Relaxed point defects in LiZn6Al17Te32 (P-4)

Each is one defect in a periodic cell, named by the atoms that it adds and removes. Nearby atoms may have rearranged, and its site needn't be the most stable one. Unless it was free, the lattice is the bulk crystal's, which may come from another functional.

Zn in place of one Li atom (Al17Te32Zn7, charge +1), relaxed in r2SCAN:
56
Lattice="0 0 11.9102 12.1152 0 0 0 12.1152 0" pbc="T T T"
Zn 12.1 0 0.003
Al 9.105 2.999 0.033
Al 6.053 6.054 0
Zn 12.101 6.057 0.002
Al 3.01 9.1 0.03
Te 1.59 1.464 1.576
Te 7.634 1.454 1.571
Te 4.482 4.572 1.555
Te 10.522 4.591 1.574
Te 1.579 7.516 1.566
Te 7.624 7.524 1.563
Te 4.468 10.648 1.578
Te 10.519 10.626 1.567
Al 0.002 3.031 2.991
Al 6.102 3.02 3.023
Al 0.007 9.085 2.996
Al 6.023 9.099 3.025
Te 4.498 1.448 4.393
Te 10.558 1.441 4.393
Te 1.583 4.63 4.374
Te 7.661 4.647 4.379
Te 4.479 7.485 4.4
Te 10.558 7.504 4.406
Te 1.585 10.695 4.367
Te 7.648 10.69 4.357
Al 6.058 6.045 5.949
Al -0.001 12.101 5.949
Al 6.063 12.101 5.946
Zn 3.011 3.02 5.959
Zn 9.085 3.018 5.956
Al 0.004 6.047 5.956
Zn 3.006 9.088 5.954
Zn 9.082 9.095 5.959
Te 1.438 1.545 7.522
Te 7.493 1.555 7.518
Te 4.63 4.471 7.515
Te 10.661 4.493 7.529
Te 1.44 7.613 7.533
Te 7.486 7.622 7.515
Te 10.677 10.542 7.525
Te 4.6 10.555 7.513
Al 3.035 0.004 8.941
Al 9.093 0.001 8.923
Al 3.026 6.018 8.899
Al 9.105 6.101 8.908
Te 4.625 1.612 10.319
Te 10.657 1.61 10.324
Te 1.464 4.479 10.346
Te 4.61 7.643 10.336
Te 10.69 7.671 10.311
Te 1.47 10.523 10.348
Te 7.528 10.539 10.347
Te 7.528 4.485 10.353
Al 3.005 2.991 11.869
Al 9.109 9.09 11.866
Zn 6.044 12.112 11.908

Al in place of one Te atom (Al18LiTe31Zn6, charge +1), loosely relaxed in r2SCAN:
56
Lattice="0 0 11.9102 12.1152 0 0 0 12.1152 0" pbc="T T T"
Al 9.122 2.975 0.014
Al 3.225 2.774 0.071
Zn 0.029 5.915 0.059
Te 4.516 4.666 1.519
Te 4.366 10.748 1.517
Te 7.606 1.469 1.555
Te 10.727 4.298 1.632
Te 1.564 7.525 1.569
Te 7.557 7.588 1.552
Te 10.447 10.627 1.606
Al 2.37 1.505 2.251
Al 6.141 3.149 2.925
Al 12.057 9.094 2.946
Al 5.932 9.155 3.002
Al 0.168 2.68 3.167
Te 4.392 1.637 4.282
Te 7.597 10.713 4.293
Te 1.524 4.641 4.398
Te 7.683 4.688 4.374
Te 4.436 7.49 4.376
Te 10.523 7.51 4.38
Te 1.517 10.713 4.361
Te 10.47 1.365 4.506
Al 5.968 12.058 5.836
Al 6.046 6.075 5.933
Zn 2.95 9.045 5.95
Zn 9.043 9.1 5.927
Zn 9.046 3.041 5.985
Zn 2.909 3.133 6.039
Al 12.055 6.069 5.962
Al 12.057 12.062 6.026
Te 7.37 1.536 7.407
Te 4.582 10.535 7.431
Te 1.429 1.524 7.542
Te 4.624 4.504 7.52
Te 10.651 4.495 7.54
Te 7.474 7.633 7.515
Te 1.406 7.577 7.572
Te 10.597 10.503 7.571
Al 3.088 0 8.919
Al 8.984 0.017 8.887
Al 9.11 6.113 8.92
Al 2.979 5.955 8.978
Te 4.766 1.608 10.187
Te 10.533 1.674 10.182
Te 4.577 7.666 10.307
Te 7.505 10.483 10.333
Te 1.528 10.559 10.305
Te 7.543 4.526 10.393
Te 10.704 7.588 10.408
Te 1.547 4.307 10.47
Li 11.883 12.013 11.71
Zn 6.063 -0.001 11.838
Al 6.055 6.124 11.871
Al 2.948 9.098 11.891
Al 9.126 9.1 11.894

Al in place of one Te atom (Al18LiTe31Zn6, charge +3), loosely relaxed in r2SCAN:
56
Lattice="0 0 11.9102 12.1152 0 0 0 12.1152 0" pbc="T T T"
Zn 6.099 0.02 0.024
Al 9.134 2.982 0.015
Zn 12.097 6.002 0.052
Te 4.441 4.658 1.496
Te 7.632 1.465 1.586
Te 10.852 4.234 1.593
Te 1.561 7.513 1.581
Te 7.516 7.66 1.566
Te 10.427 10.636 1.591
Te 4.281 10.81 1.576
Al 2.379 0.543 2.945
Al 6.094 3.074 2.914
Al 11.965 9.031 2.885
Al 0.34 2.627 3.071
Al 5.919 9.193 3.078
Te 7.648 4.654 4.301
Te 7.619 10.727 4.328
Te 10.559 1.365 4.388
Te 4.45 1.574 4.444
Te 1.61 4.583 4.36
Te 4.438 7.459 4.358
Te 10.48 7.464 4.363
Te 1.432 10.613 4.455
Zn 9.083 3.03 5.893
Al 12.061 6.014 5.887
Al 6.082 6.06 5.91
Zn 9.043 9.083 5.934
Al 6.046 12.047 5.941
Zn 3.07 8.995 5.991
Zn 2.915 3.125 6.099
Al 11.976 12.101 6.074
Te 7.444 1.583 7.418
Te 4.635 4.542 7.533
Te 10.639 4.479 7.492
Te 1.346 7.648 7.47
Te 7.46 7.623 7.509
Te 4.579 10.537 7.489
Te 1.383 1.537 7.56
Te 10.564 10.507 7.59
Al 3 6.137 8.823
Al 8.992 0.048 8.93
Al 9.093 6.092 8.894
Al 2.956 12.052 8.906
Te 4.694 1.493 10.215
Te 10.559 1.674 10.225
Te 1.466 4.496 10.233
Te 4.572 7.74 10.32
Te 1.407 10.543 10.332
Te 7.456 10.522 10.342
Te 7.526 4.535 10.426
Te 10.667 7.608 10.373
Al 3.513 3.426 11.316
Li 11.995 0.049 11.888
Al 6.062 6.187 11.874
Al 2.873 9.12 11.885
Al 9.099 9.128 11.863

Al in place of one Te atom (Al18LiTe31Zn6, charge +5), loosely relaxed in r2SCAN:
56
Lattice="0 0 11.9102 12.1152 0 0 0 12.1152 0" pbc="T T T"
Te 4.591 10.551 1.436
Te 4.448 4.66 1.494
Te 10.478 4.661 1.457
Te 7.644 7.522 1.536
Te 7.688 1.46 1.574
Te 1.585 7.474 1.571
Te 10.4 10.615 1.591
Al 6.134 3.089 2.838
Al 11.931 8.962 2.796
Al 6.121 9.003 3.11
Al 11.637 3.45 3.39
Al 3.33 11.701 3.358
Te 10.456 1.397 4.343
Te 7.606 4.637 4.34
Te 4.444 7.432 4.347
Te 7.657 10.731 4.32
Te 1.542 4.714 4.361
Te 10.487 7.512 4.421
Te 4.503 1.586 4.464
Te 1.367 10.531 4.483
Al 6.048 6.049 5.939
Zn 9.017 3.039 5.958
Al 12.051 6.126 5.996
Zn 3.091 8.924 6.032
Zn 9.03 9.121 5.971
Al 6.122 12.021 5.998
Al 11.976 0.11 6.063
Zn 2.762 3.142 6.091
Te 7.434 1.59 7.489
Te 4.563 4.491 7.479
Te 10.638 4.49 7.498
Te 7.436 7.637 7.5
Te 4.586 10.526 7.477
Te 10.607 10.572 7.544
Te 1.362 1.559 7.602
Te 1.363 7.689 7.569
Al 2.991 6.086 8.846
Al 9.052 0.083 8.949
Al 9.073 6.106 8.869
Al 2.974 12.035 8.899
Te 4.673 1.499 10.218
Te 10.587 1.742 10.253
Te 1.425 4.465 10.253
Te 7.447 4.528 10.307
Te 4.6 7.705 10.276
Te 10.667 7.676 10.264
Te 1.439 10.535 10.342
Te 7.491 10.514 10.288
Al 3.478 3.411 11.347
Zn 6.237 0.105 11.816
Al 9.035 3.036 11.846
Zn 0.004 6.118 11.845
Al 6.072 6.161 11.848
Al 2.865 9.017 11.812
Al 9.103 9.109 11.835
Li 11.881 12.061 11.784

Al in place of one Te atom (Al18LiTe31Zn6, charge -3), loosely relaxed in r2SCAN:
56
Lattice="0 0 11.9102 12.1152 0 0 0 12.1152 0" pbc="T T T"
Al 3.02 3.035 0.048
Al 6.516 6.596 0.357
Al 8.698 8.67 0.393
Te 4.549 4.664 1.441
Te 7.605 1.506 1.525
Te 10.544 4.568 1.535
Te 1.581 7.551 1.522
Te 10.436 10.516 1.509
Te 1.589 1.471 1.565
Te 4.531 10.542 1.587
Al 8.164 6.935 2.215
Al 6.395 8.751 2.559
Al 6.032 3.095 2.904
Al 12.063 9.134 2.895
Al 0.042 3.02 2.951
Te 4.5 1.492 4.344
Te 7.592 10.704 4.278
Te 10.558 1.468 4.374
Te 7.624 4.645 4.385
Te 1.579 4.665 4.354
Te 10.588 7.545 4.436
Te 4.545 7.588 4.36
Te 1.542 10.666 4.384
Zn 3.011 3.038 5.926
Al 6.003 6.124 5.916
Zn 3.027 9.044 5.944
Zn 9.013 9.2 5.899
Al 6.076 12.1 5.864
Al 12.08 12.098 5.942
Zn 9.051 2.997 5.969
Al 0.008 6.054 5.966
Te 1.445 1.537 7.496
Te 7.446 1.545 7.506
Te 4.594 4.519 7.499
Te 10.658 4.49 7.499
Te 7.525 7.614 7.479
Te 4.612 10.589 7.462
Te 10.608 10.599 7.538
Te 1.424 7.611 7.561
Al 9.131 6.095 8.949
Al 3.039 12.088 8.941
Al 8.984 0.006 9.014
Al 3.042 6.066 8.981
Te 4.575 1.612 10.335
Te 10.547 1.678 10.273
Te 4.639 7.658 10.346
Te 1.495 10.517 10.307
Te 1.461 4.479 10.361
Te 7.468 4.636 10.381
Te 10.586 7.726 10.358
Te 7.524 10.488 10.428
Al 9.017 3.073 11.839
Zn 12.062 6.139 11.848
Al 3.053 9.128 11.858
Zn 6.003 12.055 11.883
Li 12.014 12.106 11.88

Al in place of one Te atom (Al18LiTe31Zn6, charge +2, atomic moments summing to 0.4 μB), relaxed in r2SCAN:
56
Lattice="0 0 11.9102 12.1152 0 0 0 12.1152 0" pbc="T T T"
Zn 0.012 5.98 0.031
Al 3.127 2.804 0.117
Te 7.506 7.598 1.547
Te 4.364 10.8 1.502
Te 7.628 1.468 1.564
Te 10.745 4.322 1.599
Te 4.47 4.619 1.568
Te 1.569 7.537 1.565
Te 10.397 10.617 1.601
Al 2.489 1.018 2.449
Al 6.152 3.127 2.939
Al 12.047 9.111 2.899
Al 5.928 9.177 3.037
Al 0.186 2.771 3.122
Te 7.615 10.717 4.31
Te 1.531 10.79 4.291
Te 10.506 1.395 4.429
Te 4.444 1.615 4.358
Te 1.591 4.636 4.372
Te 7.681 4.699 4.36
Te 4.428 7.5 4.376
Te 10.556 7.522 4.368
Al 6.046 6.077 5.937
Al 12.07 6.051 5.936
Zn 9.066 9.09 5.924
Al 6.008 12.044 5.884
Al 12.054 0 5.999
Zn 9.056 3.052 5.956
Zn 2.998 9.068 5.958
Zn 2.925 3.134 6.068
Te 7.399 1.551 7.417
Te 1.419 1.543 7.544
Te 4.635 4.509 7.542
Te 10.657 4.491 7.52
Te 1.409 7.581 7.536
Te 7.482 7.635 7.504
Te 4.579 10.548 7.469
Te 10.62 10.528 7.535
Al 9.009 0.029 8.886
Al 9.102 6.101 8.906
Al 3.04 12.108 8.931
Al 2.98 5.971 8.976
Te 10.554 1.685 10.185
Te 4.668 1.614 10.262
Te 4.576 7.664 10.324
Te 1.49 10.527 10.292
Te 7.492 10.5 10.31
Te 7.53 4.518 10.395
Te 10.682 7.61 10.374
Te 1.511 4.329 10.476
Li 11.824 11.964 11.683
Zn 6.103 0.039 11.828
Al 9.119 2.976 11.909
Al 6.017 6.088 11.884
Al 2.932 9.11 11.881
Al 9.089 9.088 11.874

Al in place of one Te atom (Al18LiTe31Zn6, charge +4, atomic moments summing to 0.4 μB), relaxed in r2SCAN:
56
Lattice="0 0 11.9102 12.1152 0 0 0 12.1152 0" pbc="T T T"
Te 10.484 4.641 1.448
Te 4.539 10.592 1.383
Te 4.455 4.67 1.497
Te 1.574 7.499 1.546
Te 7.63 7.524 1.546
Te 7.662 1.478 1.561
Te 10.386 10.603 1.591
Al 11.947 8.987 2.823
Al 6.122 3.092 2.873
Al 6.047 9.076 3.028
Al 11.635 3.428 3.387
Al 3.857 11.213 3.9
Te 7.619 4.665 4.335
Te 4.435 7.464 4.343
Te 7.633 10.742 4.306
Te 10.435 1.402 4.364
Te 4.485 1.635 4.439
Te 1.524 4.712 4.36
Te 10.481 7.501 4.404
Te 1.351 10.569 4.44
Al 6.04 6.072 5.92
Zn 9.034 9.137 5.937
Al 6.077 12.099 5.938
Al 12.001 0.08 6.028
Zn 8.989 3.055 5.971
Al 12.04 6.126 5.993
Zn 2.985 8.967 5.985
Zn 2.809 3.128 6.051
Te 4.548 10.568 7.428
Te 7.441 1.575 7.505
Te 4.569 4.503 7.465
Te 10.624 4.499 7.503
Te 7.434 7.661 7.476
Te 10.608 10.575 7.526
Te 1.352 1.579 7.565
Te 1.358 7.671 7.574
Al 2.997 6.078 8.842
Al 9.063 0.069 8.946
Al 9.057 6.122 8.858
Al 2.953 12.065 8.885
Te 4.666 1.506 10.215
Te 10.598 1.713 10.274
Te 1.433 4.463 10.262
Te 7.445 4.534 10.302
Te 4.591 7.703 10.265
Te 10.649 7.675 10.269
Te 1.428 10.532 10.304
Te 7.486 10.518 10.28
Al 3.475 3.404 11.371
Zn 6.206 0.078 11.828
Al 9.031 3.026 11.837
Zn 0.002 6.122 11.846
Al 6.072 6.17 11.845
Al 2.881 9.054 11.803
Al 9.079 9.103 11.84
Li 11.914 12.04 11.82

Al in place of one Te atom (Al18LiTe31Zn6, charge -2, atomic moments summing to 0.3 μB), loosely relaxed in r2SCAN:
56
Lattice="0 0 11.9102 12.1152 0 0 0 12.1152 0" pbc="T T T"
Al 2.986 2.96 0.008
Al 3.089 9.076 0.002
Zn 6.053 12.023 0.017
Al 6.247 6.102 0.146
Al 9.065 8.882 0.208
Te 7.627 1.495 1.544
Te 4.456 4.565 1.495
Te 10.505 4.614 1.524
Te 10.554 10.637 1.541
Te 1.569 1.477 1.589
Te 1.586 7.529 1.551
Te 4.519 10.564 1.623
Al 7.729 7.359 1.724
Al 0.007 3.053 2.939
Al 12.1 9.143 2.932
Al 6.061 3.065 2.955
Al 6.214 8.925 2.981
Te 7.621 4.729 4.307
Te 4.502 1.482 4.373
Te 10.549 1.492 4.38
Te 1.559 4.665 4.363
Te 10.559 7.556 4.392
Te 1.561 10.694 4.408
Te 7.631 10.745 4.371
Te 4.442 7.557 4.46
Al 6.064 0.016 5.931
Al 12.081 0.013 5.948
Zn 2.981 3.03 5.934
Zn 9.019 3.065 5.919
Al 6.015 6.096 5.934
Al 12.098 6.085 5.939
Zn 9.062 9.165 5.943
Zn 2.98 9.095 6.016
Te 1.458 1.525 7.527
Te 7.465 1.578 7.508
Te 4.591 4.493 7.495
Te 10.65 4.508 7.477
Te 7.516 7.614 7.498
Te 4.634 10.574 7.506
Te 10.639 10.604 7.545
Te 1.406 7.607 7.57
Al 3.024 6.036 8.95
Al 9.129 6.095 8.936
Al 9.022 0.031 8.993
Al 3.054 12.07 8.964
Te 10.602 1.664 10.272
Te 7.497 4.469 10.277
Te 10.705 7.698 10.273
Te 1.556 10.451 10.325
Te 4.61 1.571 10.359
Te 1.458 4.454 10.351
Te 4.654 7.579 10.358
Te 7.584 10.486 10.425
Li 0.001 -0.001 11.831
Al 9.074 3.027 11.854
Zn 12.093 6.102 11.86

Al in place of one Zn atom (Al35Li2Te64Zn11, charge +1), relaxed in r2SCAN:
112
Lattice="0 12.1152 -11.9102 12.1152 0 -11.9102 -12.1152 0 -11.9102" pbc="T T T"
Te 1.54 10.658 -31.368
Zn -3.018 9.107 -29.795
Zn 2.993 9.09 -29.779
Al -0.025 12.093 -29.813
Al 0.001 6.055 -29.75
Te 1.431 7.632 -28.185
Te 4.63 10.533 -28.223
Te -1.45 10.575 -28.198
Al -3.018 6.085 -26.833
Al 3.086 12.067 -26.747
Te 1.469 4.467 -25.396
Te -1.472 7.649 -25.4
Te 4.599 7.63 -25.392
Te -4.598 10.522 -25.39
Te 1.514 10.491 -25.426
Te 7.518 10.524 -25.383
Zn 0.001 6.06 -23.837
Al 6.058 6.073 -23.831
Al -3.01 9.104 -23.825
Al 3.008 9.11 -23.817
Zn -6.064 12.113 -23.836
Zn 6.072 12.108 -23.809
Te -1.584 4.599 -22.256
Te 4.479 4.624 -22.273
Te -4.491 7.503 -22.256
Te 1.583 7.519 -22.258
Te 7.625 7.504 -22.257
Te -7.65 10.65 -22.255
Te 1.669 1.499 -22.217
Te -1.658 10.6 -22.209
Te 10.465 10.603 -22.218
Te 4.457 10.656 -22.249
Al 0.028 3.003 -20.9
Al -0.044 9.076 -20.859
Al 12.065 9.068 -20.87
Al -6.02 3.014 -20.813
Al -6.1 9.092 -20.82
Al 6.019 9.098 -20.829
Te -1.55 1.459 -19.45
Te -4.499 10.679 -19.457
Te 7.617 10.673 -19.459
Te 4.494 1.454 -19.441
Te -4.48 4.628 -19.425
Te 1.558 4.623 -19.401
Te 7.645 4.616 -19.43
Te -7.636 7.491 -19.415
Te -1.554 7.47 -19.401
Te 4.47 7.495 -19.426
Te 10.553 7.479 -19.404
Te 1.535 10.661 -19.446
Zn -3.023 3.023 -17.864
Al 3.015 3.013 -17.87
Al -6.059 6.054 -17.859
Al 6.077 6.075 -17.904
Zn -3.017 9.106 -17.865
Zn 3.012 9.12 -17.864
Al -0.001 12.113 -17.86
Al 6.054 12.114 -17.889
Al -0.02 6.076 -17.792
Al -6.036 12.09 -17.845
Te 1.468 1.541 -16.297
Te -4.636 1.566 -16.327
Te 7.485 1.57 -16.312
Te -7.49 4.472 -16.308
Te -1.438 4.471 -16.26
Te 4.612 4.474 -16.311
Te 10.68 4.479 -16.276
Te -4.627 7.636 -16.306
Te 1.441 7.644 -16.265
Te 7.48 7.63 -16.309
Te 4.638 10.547 -16.318
Te -1.455 10.569 -16.286
Al -3.049 0.04 -14.88
Al 9.077 0.033 -14.866
Al -9.097 6.022 -14.927
Al 2.977 6.031 -14.878
Al -3.024 6.091 -14.911
Al 3.038 12.074 -14.882
Te -7.515 1.589 -13.489
Te -1.519 1.628 -13.508
Te 4.618 1.602 -13.462
Te 10.604 1.638 -13.513
Te -4.608 4.491 -13.466
Te 1.452 4.455 -13.462
Te 7.513 4.493 -13.465
Te -1.469 7.648 -13.484
Te 4.6 7.617 -13.474
Te 1.51 10.474 -13.521
Li -0.002 0.002 -11.886
Al -9.106 3.006 -11.931
Al -3.003 3.01 -11.903
Al 3.01 3.008 -11.896
Al 9.108 2.994 -11.903
Zn -0.018 6.064 -11.9
Al 6.056 6.054 -11.906
Al -3.007 9.106 -11.914
Al 2.991 9.112 -11.905
Li 0.001 12.109 -11.905
Te -4.468 1.458 -10.337
Te 1.649 1.513 -10.295
Te 7.66 1.457 -10.326
Te -1.6 4.6 -10.333
Te 4.492 4.61 -10.339
Te 1.591 7.51 -10.34
Al -6.013 3.055 -8.951
Al 0.04 3.044 -8.945
Te 4.492 1.437 -7.544
Te -1.535 1.451 -7.533
Te 1.562 4.635 -7.498
Zn -2.994 3.003 -5.954
Zn 3.012 3.007 -5.968
Te 1.455 1.542 -4.383

Zn in place of one Al atom (Al33Li2Te64Zn13, charge -1), relaxed in r2SCAN:
112
Lattice="0 12.1152 -11.9102 12.1152 0 -11.9102 -12.1152 0 -11.9102" pbc="T T T"
Te 1.536 10.658 -31.351
Zn -3.017 9.112 -29.795
Zn 3.001 9.103 -29.762
Al 0.001 12.114 -29.771
Al 0.001 6.067 -29.749
Te 1.429 7.632 -28.184
Te 4.639 10.544 -28.225
Te -1.457 10.57 -28.202
Al -3.019 6.092 -26.838
Al 3.028 6.063 -26.789
Al -9.07 12.083 -26.779
Al 3.037 12.072 -26.79
Te 1.487 4.467 -25.375
Te -1.47 7.642 -25.393
Te 4.607 7.635 -25.391
Te -4.597 10.527 -25.39
Te 1.501 10.498 -25.421
Te 7.531 10.523 -25.37
Al 3.023 9.092 -23.865
Li 0.003 0.001 -23.816
Al -3.002 3.003 -23.807
Al 3.028 3.028 -23.774
Zn 0.014 6.052 -23.821
Al -9.114 9.109 -23.807
Al -3.008 9.108 -23.832
Al 9.087 9.084 -23.773
Zn 6.05 12.104 -23.826
Te -4.493 7.508 -22.26
Te 1.597 7.524 -22.266
Te 4.461 10.64 -22.264
Te -7.649 10.653 -22.252
Te 1.629 1.504 -22.215
Te -1.591 4.601 -22.25
Te 4.483 4.614 -22.249
Te 7.634 7.498 -22.246
Te -1.652 10.599 -22.217
Te 10.486 10.613 -22.221
Al 0.044 3.041 -20.857
Al -0.038 9.068 -20.872
Al 6.058 9.087 -20.861
Al 12.069 9.077 -20.858
Al -6.016 3.018 -20.815
Al -6.1 9.095 -20.815
Te 4.495 1.436 -19.453
Te 7.623 10.682 -19.458
Te -1.533 1.461 -19.434
Te -4.481 4.625 -19.416
Te 1.563 4.64 -19.41
Te 7.618 4.61 -19.437
Te -7.633 7.492 -19.408
Te -1.555 7.483 -19.404
Te 4.5 7.505 -19.431
Te 10.551 7.478 -19.41
Te -4.499 10.668 -19.448
Te 1.535 10.657 -19.447
Zn -3.004 3.016 -17.853
Zn 3.015 3.005 -17.884
Al 6.059 6.056 -17.878
Zn -3.024 9.092 -17.866
Zn 3.02 9.095 -17.876
Al -0.001 12.114 -17.865
Al -0.003 6.048 -17.836
Al -6.058 6.056 -17.847
Te 1.458 1.544 -16.294
Te -4.638 1.571 -16.317
Te 7.482 1.561 -16.324
Te -7.502 4.492 -16.293
Te -1.427 4.48 -16.271
Te 4.629 4.477 -16.313
Te 10.677 4.483 -16.283
Te -4.613 7.621 -16.296
Te 1.441 7.631 -16.285
Te 7.488 7.637 -16.314
Te -1.457 10.571 -16.29
Te 4.633 10.555 -16.323
Al -3.039 0.042 -14.88
Al 9.068 0.032 -14.869
Al 3.019 6.022 -14.928
Al -3.028 6.051 -14.88
Te -7.528 1.597 -13.467
Te -1.502 1.615 -13.51
Te 4.599 1.591 -13.485
Te 10.598 1.637 -13.514
Te -4.607 4.484 -13.479
Te 1.474 4.474 -13.478
Te 7.516 4.495 -13.465
Te 4.599 7.624 -13.472
Te -1.484 7.65 -13.47
Te 1.518 10.475 -13.513
Al -3.025 3.023 -11.956
Zn -6.052 0.016 -11.916
Li 0.003 0.002 -11.893
Al 3.011 3.006 -11.92
Zn -6.059 6.059 -11.914
Zn -0.016 6.064 -11.911
Al 6.056 6.059 -11.913
Te -4.457 1.475 -10.353
Te -1.599 4.591 -10.357
Te 1.655 1.517 -10.301
Te 7.652 1.459 -10.337
Te 4.494 4.607 -10.349
Te 1.59 7.513 -10.337
Al -6.057 3.027 -8.952
Al 0.036 3.049 -8.963
Te 4.499 1.447 -7.534
Te -1.533 1.461 -7.533
Te 1.555 4.636 -7.498
Al -6.068 0 -5.974
Al 6.068 -0.001 -5.975
Zn -3.022 3.022 -5.965
Zn 3.019 3.026 -5.957
Te 1.457 1.543 -4.384

Li in place of one Zn atom (Al34Li3Te64Zn11, charge -1), relaxed in r2SCAN:
112
Lattice="0 12.1152 -11.9102 12.1152 0 -11.9102 -12.1152 0 -11.9102" pbc="T T T"
Te 1.533 10.653 -31.347
Zn -3.026 9.102 -29.768
Zn 3.001 9.09 -29.768
Al -0.01 12.105 -29.763
Al 0 6.054 -29.723
Te 1.458 7.614 -28.171
Te -1.452 10.556 -28.185
Te 4.631 10.55 -28.233
Al -3.035 6.129 -26.807
Al 3.04 12.075 -26.78
Te 1.503 4.438 -25.421
Te 4.601 7.628 -25.371
Te -1.505 7.676 -25.423
Te -4.614 10.541 -25.391
Te 1.529 10.48 -25.409
Te 7.519 10.525 -25.384
Al -2.999 9.108 -23.868
Li 0.01 0.008 -23.81
Al -3 3.004 -23.774
Al -6.049 6.055 -23.822
Li 0.001 6.065 -23.81
Al 6.048 6.06 -23.82
Al -9.112 9.11 -23.815
Al 3.002 9.11 -23.773
Li -0.004 12.108 -23.808
Te 4.487 4.596 -22.271
Te -4.488 7.516 -22.271
Te 7.623 7.502 -22.253
Te 1.658 1.52 -22.219
Te -1.637 4.562 -22.219
Te 1.637 7.556 -22.213
Te -1.66 10.597 -22.222
Te 10.472 10.595 -22.219
Te -7.654 10.652 -22.25
Te 4.477 10.672 -22.243
Al 0.002 3.032 -20.894
Al -0.005 9.087 -20.893
Al 12.069 9.067 -20.85
Al -6.013 3.014 -20.82
Al -6.092 9.09 -20.83
Al 6.015 9.098 -20.818
Te 4.496 1.441 -19.453
Te -4.496 10.669 -19.457
Te 7.621 10.669 -19.45
Te -1.533 1.431 -19.437
Te -4.471 4.626 -19.433
Te 1.54 4.617 -19.425
Te 7.628 4.621 -19.424
Te -7.627 7.492 -19.418
Te -1.539 7.499 -19.421
Te 4.472 7.489 -19.428
Te 10.555 7.477 -19.388
Te 1.535 10.686 -19.44
Zn -2.997 3.008 -17.882
Zn 2.997 3.011 -17.886
Al -6.049 6.047 -17.869
Al 0 6.056 -17.856
Al 6.05 6.064 -17.872
Zn -3 9.104 -17.885
Zn 2.996 9.107 -17.882
Al -6.057 12.112 -17.888
Al 6.059 12.113 -17.885
Te 1.456 1.537 -16.292
Te -4.626 1.566 -16.331
Te 7.482 1.561 -16.324
Te -7.462 4.471 -16.311
Te -1.432 4.481 -16.283
Te 4.62 4.474 -16.318
Te 10.655 4.499 -16.258
Te -4.618 7.637 -16.318
Te 1.434 7.63 -16.286
Te 7.461 7.641 -16.313
Te 4.626 10.549 -16.33
Te -1.454 10.573 -16.287
Al -3.046 0.032 -14.879
Al 9.075 0.038 -14.871
Al -9.083 5.984 -14.897
Al 3.017 6.025 -14.93
Al -3.018 6.086 -14.93
Al 3.043 12.081 -14.879
Te -7.502 1.576 -13.485
Te -1.517 1.634 -13.517
Te 4.6 1.592 -13.48
Te 10.587 1.632 -13.5
Te -4.598 4.496 -13.465
Te 1.475 4.471 -13.478
Te 7.515 4.488 -13.457
Te -1.474 7.643 -13.484
Te 4.598 7.619 -13.47
Te 1.517 10.475 -13.517
Al -9.118 3.005 -11.958
Zn -6.059 0.002 -11.918
Zn 6.057 0.002 -11.906
Al -3.005 3 -11.904
Al 3.014 3.009 -11.911
Zn -0.002 6.058 -11.913
Al -3.013 9.102 -11.912
Te 7.641 1.439 -10.333
Te -4.459 1.458 -10.334
Te 1.644 1.52 -10.303
Te -1.591 4.599 -10.342
Te 4.494 4.609 -10.345
Te 1.589 7.513 -10.339
Al -6.025 3.02 -8.92
Al 0.043 3.047 -8.94
Te 4.499 1.446 -7.535
Te -1.532 1.463 -7.521
Te 1.561 4.636 -7.484
Al 0.008 0.005 -5.942
Zn -3.005 3.026 -5.947
Zn 3.023 3.011 -5.949
Te 1.451 1.554 -4.369
